Relaxed structures from a DFT study of a vacancy of C next to a vacancy of C in SiC (P63mc); 4H polytype, on the hexagonal site of C and the quasi-cubic site of C

They can include metastable forms, forms that only their symmetry keeps from distorting, and reference structures, such as a clean host or a free molecule. Many lattices were held, and may come from another functional. Learned potentials proposed many of the starting structures, and made any amorphous part.

A supercell with the defect (78 C and 80 Si atoms, charge +1, net moment 1 μB), relaxed in HSE06:
158
Lattice="-6.1558 10.6622 0 7.6948 -2.6655 -10.0772 -12.3116 -5.3311 0" pbc="T T T"
Si -9.239 0.039 -10.071
Si -3.075 -0.005 -10.071
Si 0.002 0.001 -10.071
Si -4.61 2.664 -10.074
Si -1.53 2.68 -10.07
Si 1.542 2.683 -10.07
Si 0.005 5.378 -10.069
C -3.107 -5.462 -8.214
C -6.131 -5.45 -8.222
C -7.681 -2.691 -8.187
C -4.614 -2.709 -8.196
C -1.567 -2.714 -8.185
C 1.521 -2.669 -8.19
C 4.57 -2.659 -8.202
C -6.146 -0.017 -8.189
C -3.077 -0.011 -8.186
C -0.009 -0.007 -8.185
C 3.07 0.004 -8.19
C -9.246 0.054 -8.176
C -7.643 2.659 -8.199
C -4.601 2.66 -8.188
C -1.526 2.688 -8.184
C 1.54 2.689 -8.182
C -6.153 5.322 -8.187
C -3.081 5.334 -8.188
C 0.022 5.409 -8.175
Si -10.772 3.872 -8.045
Si -3.114 -3.656 -7.576
Si -6.122 -3.641 -7.581
Si -0.011 -3.568 -7.561
Si -7.685 -0.89 -7.557
Si -4.614 -0.921 -7.565
Si -1.551 -0.919 -7.564
Si 1.533 -0.892 -7.565
Si 4.609 -0.898 -7.582
Si -6.127 1.758 -7.559
Si -3.066 1.776 -7.56
Si 0.002 1.781 -7.561
Si 3.076 1.778 -7.565
Si -7.691 4.421 -7.574
Si -4.615 4.435 -7.559
Si -1.532 4.476 -7.555
Si 1.538 4.476 -7.551
Si -3.105 7.105 -7.56
Si -9.17 1.847 -7.5
Si -0.056 7.194 -7.5
C -7.67 -6.237 -5.676
C -9.233 -3.559 -5.671
C -6.129 -3.601 -5.676
C -3.105 -3.611 -5.668
C -10.776 -0.877 -5.661
C -7.691 -0.896 -5.663
C -4.621 -0.911 -5.672
C -1.549 -0.913 -5.671
C 1.543 -0.895 -5.671
C -6.151 1.767 -5.662
C -3.076 1.773 -5.669
C -0.003 1.776 -5.672
C -7.717 4.421 -5.665
C -4.626 4.438 -5.661
C -1.54 4.462 -5.664
C -6.163 7.099 -5.662
C -3.087 7.11 -5.661
C -12.316 1.806 -5.621
C -9.223 1.796 -5.621
Si -3.085 -0.01 -5.056
Si -0.003 -0.006 -5.056
Si 3.082 -0.002 -5.051
Si -1.538 2.674 -5.053
Si 1.536 2.668 -5.053
Si -6.193 -5.333 -4.989
Si -7.699 -2.683 -5.042
Si -4.615 -2.678 -5.038
Si -1.541 -2.682 -5.038
Si -12.31 0.003 -5.02
Si -9.237 -0.011 -5.019
Si -6.15 -0.01 -5.038
Si -10.767 2.671 -4.992
Si -7.671 2.657 -5.012
Si -4.612 2.661 -5.039
Si -9.192 5.325 -4.98
Si -6.156 5.333 -5.03
Si -3.085 5.336 -5.036
Si -4.625 7.998 -5.036
Si -1.559 7.994 -5.016
C -9.219 -5.339 -3.174
C -10.769 -2.658 -3.174
C -7.689 -2.673 -3.157
C -4.618 -2.672 -3.152
C -6.158 -0.004 -3.151
C -3.092 -0.006 -3.177
C -0.003 0.01 -3.174
C -4.619 2.668 -3.151
C -1.543 2.679 -3.173
C -12.311 0.001 -3.141
C -9.231 -0.001 -3.141
C -13.854 2.666 -3.136
C -10.769 2.673 -3.126
C -7.688 2.667 -3.132
C -12.299 5.318 -3.134
C -9.237 5.322 -3.124
C -6.159 5.335 -3.141
C -3.084 5.339 -3.148
C -7.697 7.999 -3.147
C -4.625 8.006 -3.143
Si -10.756 -4.436 -2.571
Si -1.559 0.898 -2.572
Si -7.699 -4.441 -2.52
Si -12.311 -1.783 -2.53
Si -9.231 -1.781 -2.524
Si -6.154 -1.778 -2.519
Si -3.081 -1.771 -2.525
Si -13.853 0.885 -2.513
Si -10.771 0.878 -2.509
Si -7.692 0.885 -2.51
Si -4.619 0.89 -2.526
Si -12.316 3.543 -2.496
Si -9.223 3.547 -2.49
Si -15.393 3.557 -2.517
Si -6.149 3.559 -2.507
Si -3.08 3.561 -2.527
Si -10.77 6.226 -2.502
Si -7.683 6.234 -2.502
Si -4.618 6.232 -2.51
Si -6.158 8.911 -2.515
C -10.722 -4.427 -0.71
C -1.589 0.91 -0.711
C -12.31 -1.793 -0.636
C -9.226 -1.777 -0.633
C -6.155 -1.777 -0.625
C -13.847 0.884 -0.621
C -10.772 0.884 -0.619
C -7.7 0.89 -0.617
C -4.629 0.895 -0.629
C -15.382 3.558 -0.623
C -12.308 3.552 -0.612
C -9.23 3.562 -0.607
C -6.157 3.568 -0.614
C -3.088 3.569 -0.633
C -13.837 6.218 -0.629
C -10.767 6.223 -0.617
C -4.618 6.248 -0.61
C -7.688 6.25 -0.608
C -9.239 8.894 -0.629
C -6.155 8.951 -0.596
Si -12.313 -5.197 -0.089
Si -10.76 -2.685 -0.031
Si -7.693 -2.667 -0.004
Si -12.311 -0.02 -0.009
Si -9.237 -0.012 0
Si -6.163 0 -0.003
Si -3.09 0.009 -0.025
Si -13.849 2.659 0
Si -4.62 2.671 -0.005
Si -1.555 2.655 -0.036
Si -15.381 5.332 -0.022
Si -3.08 5.336 -0.003
Si -10.774 8.002 0
